Relaxed crystal structures

YbAl2Ge2 (P-3m1), relaxed in r2SCAN:
{"group": "P-3m1", "cell": {"a": 4.179, "c": 6.878}, "sites": [["Yb", "1a", 0, 0, 0], ["Al", "2d", "1/3", "2/3", 0.6339], ["Ge", "2d", "1/3", "2/3", 0.2554]]}

La2YbY2 (R-3m), relaxed in r2SCAN:
{"group": "R-3m", "cell": {"a": 3.695, "c": 45.702}, "sites": [["Yb", "3a", 0, 0, 0], ["La", "6c", 0, 0, 0.4022], ["Y", "6c", 0, 0, 0.1352]]}

La2YbTh2 (R-3m), relaxed in r2SCAN:
{"group": "R-3m", "cell": {"a": 3.647, "c": 45.239}, "sites": [["Yb", "3a", 0, 0, 0], ["La", "6c", 0, 0, 0.404], ["Th", "6c", 0, 0, 0.1354]]}

La2YbNi2 (Cmmm), relaxed in r2SCAN:
{"group": "Cmmm", "cell": {"a": 4.389, "b": 15.144, "c": 3.829}, "sites": [["Yb", "2a", 0, 0, 0], ["Ni", "4i", 0, 0.1984, 0], ["La", "4j", 0, 0.3448, 0.5]]}

La2YbRu2 (Cmmm), relaxed in PBE:
{"group": "Cmmm", "cell": {"a": 3.938, "b": 16.488, "c": 4.043}, "sites": [["Yb", "2a", 0, 0, 0], ["Ru", "4i", 0, 0.189, 0], ["La", "4j", 0, 0.3453, 0.5]]}

La2YbRh2 (Cmmm), relaxed in PBE:
{"group": "Cmmm", "cell": {"a": 4.26, "b": 16.172, "c": 3.922}, "sites": [["Yb", "2a", 0, 0, 0], ["Rh", "4i", 0, 0.1833, 0], ["La", "4j", 0, 0.3434, 0.5]]}

La2YbRh2 (Cmmm), relaxed in r2SCAN:
{"group": "Cmmm", "cell": {"a": 4.219, "b": 16.144, "c": 3.91}, "sites": [["Yb", "2a", 0, 0, 0], ["Rh", "4i", 0, 0.1822, 0], ["La", "4j", 0, 0.3435, 0.5]]}

La2YbPd2 (Cmmm), relaxed in PBE:
{"group": "Cmmm", "cell": {"a": 4.614, "b": 15.664, "c": 3.958}, "sites": [["Yb", "2a", 0, 0, 0], ["Pd", "4i", 0, 0.1902, 0], ["La", "4j", 0, 0.3478, 0.5]]}

La2YbPd2 (Cmmm), relaxed in r2SCAN:
{"group": "Cmmm", "cell": {"a": 4.613, "b": 15.556, "c": 3.939}, "sites": [["Yb", "2a", 0, 0, 0], ["Pd", "4i", 0, 0.1899, 0], ["La", "4j", 0, 0.3475, 0.5]]}

Ba2YbPt2 (Immm), relaxed in r2SCAN:
{"group": "Immm", "cell": {"a": 4.259, "b": 6.966, "c": 10.261}, "sites": [["Yb", "2a", 0, 0, 0], ["Pt", "4h", 0, 0.2151, 0.5], ["Ba", "4j", 0.5, 0, 0.3084]]}

Ba2YbPt2 (P-3m1), relaxed in r2SCAN:
{"group": "P-3m1", "cell": {"a": 4.653, "c": 9.845}, "sites": [["Yb", "1a", 0, 0, 0], ["Pt", "2d", "1/3", "2/3", 0.0992], ["Ba", "2d", "1/3", "2/3", 0.7246]]}

Sr2YbPt2 (P-3m1), relaxed in r2SCAN:
{"group": "P-3m1", "cell": {"a": 4.884, "c": 6.676}, "sites": [["Yb", "1a", 0, 0, 0], ["Pt", "2d", "1/3", "2/3", 0.1465], ["Sr", "2d", "1/3", "2/3", 0.669]]}

Sr2YbPt2 (P-3m1), relaxed in PBE:
{"group": "P-3m1", "cell": {"a": 4.94, "c": 6.701}, "sites": [["Yb", "1a", 0, 0, 0], ["Pt", "2d", "1/3", "2/3", 0.1477], ["Sr", "2d", "1/3", "2/3", 0.6705]]}

YbRh2Si2 (I4/mmm), relaxed in PBE:
{"group": "I4/mmm", "cell": {"a": 4.064, "c": 10.006}, "sites": [["Yb", "2a", 0, 0, 0], ["Rh", "4d", 0, 0.5, 0.25], ["Si", "4e", 0, 0, 0.3764]]}

YbY2Th2 (R-3m), relaxed in r2SCAN:
{"group": "R-3m", "cell": {"a": 3.605, "c": 44.025}, "sites": [["Yb", "3a", 0, 0, 0], ["Y", "6c", 0, 0, 0.4021], ["Th", "6c", 0, 0, 0.1344]]}
